Relaxed structures: I4/mmm La2O2Te(101) on I-42d CaGeN2(110)

3 cells of La2O2Te(101) on 3 of CaGeN2(110), with [1-1-1] along [001]; the film is strained by −1.2% and −2.5% in the plane and +1.2% along its normal. The learned potential PET-MAD placed the film on the substrate, for up to three pairs of terminations. DFT then relaxed up to 6 Å on each side of the interface, with the rest of the substrate held and the rest of the film rigid, and the same atoms of each slab alone.

The interface (30 Ca, 30 Ge, 30 La, 60 N, 30 O and 15 Te atoms), relaxed in r2SCAN+rVV10:
195
Lattice="4.7829 5.2024 0 -10.8793 5.2024 0 0 0 51.2" pbc="T T F"
N -6.432 5.138 6.56
N -1.211 5.138 6.56
N 4.01 5.138 6.56
Ca -0.342 2.442 6.686
Ca -6 7.644 6.686
Ca -0.779 7.644 6.686
Ge -8.044 5.354 7.195
Ge -2.823 5.354 7.195
Ge 2.398 5.354 7.195
N -3.359 1.696 7.29
N -9.017 6.898 7.29
N -3.797 6.898 7.29
N -8.606 4.334 8.591
N -3.386 4.334 8.591
N 1.835 4.334 8.591
Ge -2.841 2.594 8.848
Ge 2.38 2.594 8.848
Ca -10.75 5.261 8.786
Ca -5.529 5.261 8.786
Ca -0.309 5.261 8.786
Ge -3.278 7.796 8.848
N -1.043 2.167 9.084
N -6.702 7.369 9.084
N -1.481 7.369 9.084
N -3.658 2.141 10.448
N 1.563 2.141 10.448
N -4.096 7.343 10.448
Ge -5.441 2.609 10.719
Ge -0.22 2.609 10.719
Ge -5.879 7.811 10.719
Ca -8.215 5.225 10.772
Ca -2.995 5.225 10.772
Ca 2.226 5.225 10.772
N -6.022 4.347 11.031
N -0.801 4.347 11.031
N -6.46 9.55 11.031
N -0.593 1.745 12.341
N -6.251 6.947 12.341
N -1.031 6.947 12.341
Ge 0 0 12.646
Ca -2.829 2.601 12.646
Ca 2.392 2.601 12.646
Ge -5.659 5.202 12.646
Ge -0.438 5.202 12.646
Ca -3.267 7.803 12.646
N -9.091 4.758 12.95
N -3.87 4.758 12.95
N 1.351 4.758 12.95
N -6.48 4.758 14.263
N -1.26 4.758 14.263
N 3.961 4.758 14.263
Ca -5.44 2.601 14.567
Ca -0.219 2.601 14.567
Ge -8.269 5.202 14.567
Ge -3.048 5.202 14.567
Ge 2.173 5.202 14.567
Ca -5.877 7.803 14.567
N -3.203 1.745 14.872
N -8.862 6.947 14.872
N -3.641 6.947 14.872
N -8.643 4.346 16.185
N -3.422 4.346 16.185
N 1.799 4.346 16.185
Ca 0 0 16.489
Ge -2.829 2.601 16.489
Ge 2.392 2.601 16.489
Ca -5.659 5.202 16.489
Ca -0.438 5.202 16.489
Ge -3.267 7.803 16.489
N -1.041 2.157 16.793
N -6.699 7.359 16.793
N -1.479 7.359 16.793
N -3.651 2.157 18.106
N 1.57 2.157 18.106
N -4.089 7.359 18.106
Ge -5.44 2.601 18.411
Ge -0.219 2.601 18.411
Ca -8.269 5.202 18.411
Ca -3.048 5.202 18.411
Ca 2.173 5.202 18.411
Ge -5.877 7.803 18.411
N -6.032 4.346 18.715
N -0.812 4.346 18.715
N -6.47 9.549 18.715
N -0.6 1.723 20.004
N -1.045 6.938 20.028
N -6.2 6.986 20.064
Ca -2.733 2.618 20.277
Ge -5.687 5.234 20.334
Ge -0.436 5.199 20.325
Ge 4.767 5.194 20.336
Ca -3.266 7.8 20.314
Ca -8.364 7.921 20.286
N -3.909 4.715 20.605
N 1.351 4.812 20.628
N -9.13 4.689 20.665
N -6.502 4.724 21.94
N -1.287 4.652 21.878
N 3.905 4.785 21.957
Ca -5.196 2.779 22.154
Ge -8.258 5.242 22.223
Ge -3.04 5.186 22.154
Ca -0.206 2.41 22.295
Ge 2.14 5.192 22.264
N -8.86 6.98 22.351
N -3.104 1.75 22.534
N -3.681 6.895 22.547
Ca -5.653 8.167 22.463
N -8.663 4.36 23.85
N -3.412 4.356 23.784
Ge -8.25 7.898 23.768
Ge -2.945 8.007 23.797
N 1.723 4.306 23.925
Ge -2.615 2.75 23.968
Ca -0.841 5.136 24.181
Ca -5.449 5.331 24.266
N -1.305 7.6 24.275
N -0.967 2.535 24.54
N -6.777 7.299 24.473
Ca 3.838 5.418 25.347
La -8.178 5.397 26.42
La 0.56 3.46 26.454
O -1.114 5.006 26.533
O 0.624 1.123 26.642
La -1.189 7.339 26.689
O -3.243 8.377 26.757
Te -2.958 1.436 27.648
Te -5.045 5.064 27.639
Te -7.229 8.409 27.841
O 0.046 3.267 28.695
O -8.75 5.088 28.719
O -1.959 6.78 28.81
La -1.93 4.486 28.945
La -3.978 7.967 28.976
La 0.091 0.929 29.088
La 1.546 4.174 30.364
La -7.273 5.937 30.369
La -0.464 7.663 30.422
O 1.548 1.849 30.727
O -7.271 3.608 30.713
O -0.482 5.314 30.695
Te -2.086 2.014 31.7
Te -4.118 5.483 31.7
Te -6.15 8.951 31.7
O 1.093 3.912 32.688
O -7.754 5.646 32.688
O -0.939 7.38 32.688
La 1.111 1.589 33.048
La -0.922 5.057 33.048
La -2.954 8.525 33.048
La -4.233 3.072 34.321
La 2.582 4.807 34.321
La -6.265 6.541 34.321
O -6.246 4.21 34.683
O 0.569 5.944 34.683
O -8.279 7.678 34.683
Te -1.041 2.639 35.67
Te -3.073 6.108 35.67
Te -5.105 9.576 35.67
O -4.677 2.803 36.658
O 2.138 4.537 36.658
O -6.709 6.271 36.658
La -6.691 3.948 37.018
La 0.123 5.682 37.018
La -8.724 7.416 37.018
La -3.188 3.697 38.291
La 3.627 5.432 38.291
La -5.22 7.166 38.291
O -5.201 4.835 38.653
O 1.614 6.569 38.653
O -7.234 8.303 38.653
Te 0.004 3.264 39.64
Te -8.843 4.999 39.64
Te -2.028 6.733 39.64
O -3.634 3.426 40.618
O 3.181 5.16 40.618
O -5.666 6.894 40.618
La -5.689 4.552 40.929
La 1.126 6.286 40.929
La -7.721 8.02 40.929
La -0.127 0.83 42.315
La -2.159 4.299 42.315
La -4.191 7.767 42.315
O -2.171 1.958 42.586
O -4.204 5.426 42.586
O -6.236 8.894 42.586
Te 0.943 3.827 43.618
Te -7.904 5.561 43.618
Te -1.089 7.295 43.618
O -2.9 3.857 44.575
O 3.915 5.591 44.575
O -4.932 7.325 44.575
La -2.773 1.605 44.709
La -4.805 5.073 44.709
La -6.837 8.541 44.709

The strained slab of I4/mmm La2O2Te(101) alone (30 La, 30 O and 15 Te atoms), relaxed in r2SCAN+rVV10:
75
Lattice="4.7829 5.2024 0 -10.8793 5.2024 0 0 0 32" pbc="T T F"
La 0.686 3.671 6.939
La -8.161 5.405 6.939
La -1.346 7.139 6.939
O 0.812 1.414 7.048
O -1.22 4.882 7.048
O -3.253 8.35 7.048
Te -5.098 4.894 8.075
Te 1.717 6.629 8.075
Te -7.13 8.363 8.075
O 0.071 3.307 9.055
O -8.777 5.041 9.055
O -1.962 6.775 9.055
La 0.06 0.968 9.321
La -1.973 4.437 9.321
La -4.005 7.905 9.321
La 1.556 4.18 10.722
La -7.292 5.915 10.722
La -0.477 7.649 10.722
O 1.532 1.834 11.041
O -7.316 3.569 11.041
O -0.501 5.303 11.041
Te -2.103 2 12.03
Te -4.135 5.468 12.03
Te -6.167 8.937 12.03
O 1.076 3.897 13.019
O -7.771 5.631 13.019
O -0.956 7.366 13.019
La 1.093 1.575 13.379
La -0.939 5.043 13.379
La -2.971 8.511 13.379
La -4.25 3.058 14.651
La 2.565 4.792 14.651
La -6.282 6.526 14.651
O -6.263 4.196 15.014
O 0.552 5.93 15.014
O -8.296 7.664 15.014
Te -1.058 2.625 16
Te -3.09 6.093 16
Te -5.122 9.562 16
O -4.694 2.788 16.989
O 2.121 4.522 16.989
O -6.726 6.257 16.989
La -6.709 3.934 17.349
La 0.106 5.668 17.349
La -8.741 7.402 17.349
La -3.205 3.683 18.621
La 3.61 5.417 18.621
La -5.237 7.151 18.621
O -5.218 4.821 18.984
O 1.597 6.555 18.984
O -7.251 8.289 18.984
Te -0.013 3.25 19.97
Te -8.86 4.984 19.97
Te -2.045 6.718 19.97
O -3.651 3.412 20.949
O 3.164 5.146 20.949
O -5.684 6.88 20.949
La -5.706 4.537 21.26
La 1.109 6.271 21.26
La -7.738 8.006 21.26
La -0.144 0.816 22.645
La -2.176 4.284 22.645
La -4.208 7.753 22.645
O -2.188 1.943 22.916
O -4.221 5.411 22.916
O -6.253 8.88 22.916
Te 0.926 3.813 23.948
Te -7.921 5.547 23.948
Te -1.106 7.281 23.948
O -2.917 3.842 24.906
O 3.898 5.576 24.906
O -4.95 7.31 24.906
La -2.79 1.591 25.04
La -4.822 5.059 25.04
La -6.854 8.527 25.04
